Relaxed crystal structures

Hf(SeO4)2 (Pnma), relaxed in r2SCAN:
{"group": "Pnma", "cell": {"a": 8.883, "b": 5.663, "c": 11.365}, "sites": [["Hf", "4c", 0.2435, 0.25, 0.1047], ["Se", "4c", 0.1493, 0.25, 0.4063], ["Se", "4c", 0.5002, 0.25, 0.6544], ["O", "4c", 0.0613, 0.25, 0.9822], ["O", "4c", 0.1238, 0.25, 0.7443], ["O", "4c", 0.2753, 0.25, 0.3012], ["O", "4c", 0.4773, 0.25, 0.146], ["O", "8d", 0.1135, 0.5206, 0.1681], ["O", "8d", 0.1713, 0.0118, 0.4857]]}

Zr(SeO4)2 (Pnma), relaxed in r2SCAN:
{"group": "Pnma", "cell": {"a": 8.917, "b": 5.684, "c": 11.43}, "sites": [["Zr", "4c", 0.2437, 0.25, 0.105], ["Se", "4c", 0.1495, 0.25, 0.4064], ["Se", "4c", 0.5005, 0.25, 0.6542], ["O", "4c", 0.0609, 0.25, 0.9817], ["O", "4c", 0.1239, 0.25, 0.7452], ["O", "4c", 0.2753, 0.25, 0.3021], ["O", "4c", 0.4784, 0.25, 0.1463], ["O", "8d", 0.113, 0.5212, 0.168], ["O", "8d", 0.1709, 0.0129, 0.4857]]}
